Relaxed structures: F-43m GaSb(110) on I-42d ZnSnSb2(110)

2 cells of GaSb(110) on 1 of ZnSnSb2(110), with [1-1-2] along [1-11]; the film is strained by +3.2% and +2.9% in the plane and −1.5% along its normal. The learned potential PET-MAD placed the film on the substrate, for up to three pairs of terminations. DFT then relaxed up to 6 Å on each side of the interface, with the rest of the substrate held and the rest of the film rigid, and the same atoms of each slab alone.

The strained slab of F-43m GaSb(110) alone (22 Ga and 22 Sb atoms), relaxed in r2SCAN+rVV10:
44
Lattice="7.7172 0 0 -2.595 7.2678 0 0 0 35.84" pbc="T T F"
Sb 3.793 2.757 7.105
Sb -1.363 6.39 7.105
Ga 3.546 0.211 7.841
Ga 6.107 3.845 7.841
Sb 0.103 2.642 9.437
Ga 2.637 3.576 9.368
Sb 2.664 6.276 9.437
Ga -2.519 7.21 9.368
Sb 3.91 2.678 11.531
Ga -1.252 3.597 11.545
Sb -1.246 6.312 11.531
Ga 1.308 7.231 11.545
Sb 0.064 2.668 13.666
Ga 2.606 3.596 13.666
Sb 2.625 6.302 13.666
Ga -2.55 7.23 13.666
Sb 3.922 2.668 15.793
Ga -1.252 3.596 15.793
Sb -1.234 6.302 15.793
Ga 1.309 7.23 15.793
Sb 0.064 2.668 17.92
Ga 2.606 3.596 17.92
Sb 2.625 6.302 17.92
Ga -2.55 7.23 17.92
Sb 3.922 2.668 20.047
Ga -1.252 3.596 20.047
Sb -1.234 6.302 20.047
Ga 1.309 7.23 20.047
Sb 0.064 2.668 22.174
Ga 2.606 3.596 22.175
Sb 2.625 6.302 22.174
Ga -2.55 7.23 22.175
Sb 3.91 2.678 24.311
Ga -1.258 3.602 24.299
Sb -1.246 6.312 24.311
Ga 1.303 7.236 24.299
Sb 0.09 2.651 26.415
Sb 2.651 6.285 26.415
Ga 2.628 3.583 26.498
Ga -2.528 7.217 26.498
Ga 3.532 0.209 28.019
Ga 6.093 3.843 28.019
Sb 3.775 2.759 28.767
Sb -1.381 6.393 28.767
